Relaxed structures from a DFT study of atomic H adsorbed on bare Re(0001)

They can include metastable forms and reference structures, such as a clean host or a free molecule. Learned potentials proposed many of the starting structures, and made any amorphous part.

A slab (HRe64), relaxed in rev-vdW-DF2 with the first 32 atoms held:
65
Lattice="11.06 0 0 -5.53 9.5782 0 0 0 24.1176" pbc="T T F"
Re 0 1.597 5.024
Re 2.765 1.597 5.024
Re 5.53 1.597 5.024
Re 8.295 1.597 5.024
Re -1.383 3.99 5.024
Re 1.383 3.99 5.024
Re 4.147 3.99 5.024
Re 6.913 3.99 5.024
Re -2.766 6.385 5.024
Re 0 6.385 5.024
Re 2.766 6.385 5.024
Re 5.53 6.385 5.024
Re -4.147 8.78 5.024
Re -1.383 8.78 5.024
Re 1.383 8.78 5.024
Re 4.147 8.78 5.024
Re 1.383 0.798 7.261
Re 4.147 0.798 7.261
Re 6.913 0.798 7.261
Re 9.677 0.798 7.261
Re 0 3.193 7.261
Re 2.765 3.193 7.261
Re 5.53 3.193 7.261
Re 8.295 3.193 7.261
Re -1.383 5.587 7.261
Re 1.383 5.587 7.261
Re 4.147 5.587 7.261
Re 6.913 5.587 7.261
Re -2.766 7.982 7.261
Re 0 7.982 7.261
Re 2.765 7.982 7.261
Re 5.53 7.982 7.261
Re 0 1.596 9.56
Re 2.763 1.599 9.563
Re 5.527 1.596 9.56
Re 8.294 1.599 9.562
Re -1.385 3.991 9.562
Re 1.378 3.992 9.562
Re 4.149 3.992 9.563
Re 6.913 3.991 9.561
Re -2.766 6.388 9.56
Re -0.001 6.384 9.564
Re 2.764 6.386 9.591
Re 5.53 6.383 9.563
Re -4.151 8.78 9.563
Re -1.383 8.78 9.563
Re 1.383 8.783 9.564
Re 4.144 8.782 9.563
Re 1.383 0.798 11.664
Re 4.152 0.798 11.663
Re 6.915 0.794 11.657
Re 9.682 0.796 11.658
Re 0.004 3.19 11.657
Re 2.766 3.185 11.664
Re 5.53 3.192 11.657
Re 8.296 3.192 11.667
Re -1.378 5.587 11.658
Re 1.352 5.566 11.68
Re 4.184 5.566 11.68
Re 6.913 5.588 11.656
Re -2.763 7.979 11.663
Re -0.005 7.984 11.665
Re 2.768 8.019 11.681
Re 5.537 7.984 11.664
H 2.765 6.386 12.736

A slab (HRe64), relaxed in vdW-DF2 with the first 32 atoms held:
65
Lattice="11.3362 0 0 -5.6681 9.8175 0 0 0 24.72" pbc="T T F"
Re 0 1.637 5.15
Re 2.835 1.637 5.15
Re 5.668 1.637 5.15
Re 8.503 1.637 5.15
Re -1.417 4.09 5.15
Re 1.417 4.09 5.15
Re 4.251 4.09 5.15
Re 7.085 4.09 5.15
Re -2.835 6.545 5.15
Re 0 6.545 5.15
Re 2.835 6.545 5.15
Re 5.668 6.545 5.15
Re -4.251 8.999 5.15
Re -1.417 8.999 5.15
Re 1.417 8.999 5.15
Re 4.251 8.999 5.15
Re 1.417 0.818 7.443
Re 4.251 0.818 7.443
Re 7.085 0.818 7.443
Re 9.919 0.818 7.443
Re 0 3.272 7.443
Re 2.835 3.272 7.443
Re 5.668 3.272 7.443
Re 8.503 3.272 7.443
Re -1.417 5.727 7.443
Re 1.417 5.727 7.443
Re 4.251 5.727 7.443
Re 7.085 5.727 7.443
Re -2.835 8.181 7.443
Re 0 8.181 7.443
Re 2.835 8.181 7.443
Re 5.668 8.181 7.443
Re 0.001 1.635 9.805
Re 2.833 1.638 9.807
Re 5.666 1.635 9.805
Re 8.503 1.638 9.806
Re -1.419 4.09 9.806
Re 1.413 4.092 9.807
Re 4.255 4.091 9.808
Re 7.087 4.09 9.805
Re -2.834 6.546 9.805
Re 0 6.542 9.809
Re 2.834 6.545 9.838
Re 5.669 6.542 9.808
Re -4.253 8.998 9.807
Re -1.417 8.999 9.807
Re 1.419 9.001 9.809
Re 4.248 9.001 9.808
Re 7.09 0.812 11.949
Re 9.925 0.815 11.95
Re 0.006 3.27 11.949
Re 5.669 3.272 11.949
Re 7.086 5.726 11.948
Re 1.417 0.818 11.957
Re 4.259 0.818 11.956
Re 2.836 3.26 11.956
Re 8.504 3.271 11.96
Re -1.41 5.726 11.95
Re 1.383 5.702 11.975
Re 4.294 5.702 11.975
Re -2.83 8.174 11.956
Re -0.007 8.185 11.957
Re 2.838 8.223 11.976
Re 5.681 8.185 11.956
H 2.835 6.545 13.02

A slab (HRe64), relaxed in RPBE with the first 32 atoms held:
65
Lattice="11.1348 0 0 -5.5674 9.643 0 0 0 24.2808" pbc="T T F"
Re 0 1.608 5.059
Re 2.784 1.608 5.059
Re 5.567 1.608 5.059
Re 8.352 1.608 5.059
Re -1.392 4.018 5.059
Re 1.392 4.018 5.059
Re 4.175 4.018 5.059
Re 6.96 4.018 5.059
Re -2.784 6.428 5.059
Re 0 6.428 5.059
Re 2.784 6.428 5.059
Re 5.567 6.428 5.059
Re -4.175 8.839 5.059
Re -1.392 8.839 5.059
Re 1.392 8.839 5.059
Re 4.175 8.839 5.059
Re 1.392 0.803 7.311
Re 4.175 0.803 7.311
Re 6.96 0.803 7.311
Re 9.743 0.803 7.311
Re 0 3.214 7.311
Re 2.784 3.214 7.311
Re 5.567 3.214 7.311
Re 8.352 3.214 7.311
Re -1.392 5.625 7.311
Re 1.392 5.625 7.311
Re 4.175 5.625 7.311
Re 6.96 5.625 7.311
Re -2.784 8.036 7.311
Re 0 8.036 7.311
Re 2.784 8.036 7.311
Re 5.567 8.036 7.311
Re 0 1.607 9.627
Re 2.782 1.609 9.629
Re 5.564 1.607 9.626
Re 8.351 1.61 9.628
Re -1.394 4.018 9.628
Re 1.388 4.019 9.628
Re 4.178 4.019 9.629
Re 6.96 4.018 9.627
Re -2.784 6.431 9.626
Re -0.002 6.427 9.63
Re 5.567 6.426 9.629
Re -4.178 8.839 9.629
Re -1.393 8.839 9.629
Re 1.392 8.842 9.63
Re 4.172 8.841 9.629
Re 2.783 6.429 9.656
Re 1.392 0.804 11.741
Re 4.18 0.804 11.739
Re 6.962 0.8 11.734
Re 9.747 0.801 11.734
Re 0.004 3.212 11.733
Re 2.785 3.206 11.741
Re 5.567 3.214 11.734
Re 8.352 3.214 11.743
Re -1.388 5.625 11.735
Re 6.959 5.625 11.733
Re -2.781 8.032 11.739
Re -0.005 8.039 11.742
Re 5.575 8.038 11.741
Re 1.362 5.604 11.757
Re 4.211 5.604 11.757
Re 2.786 8.072 11.758
H 2.783 6.429 12.809
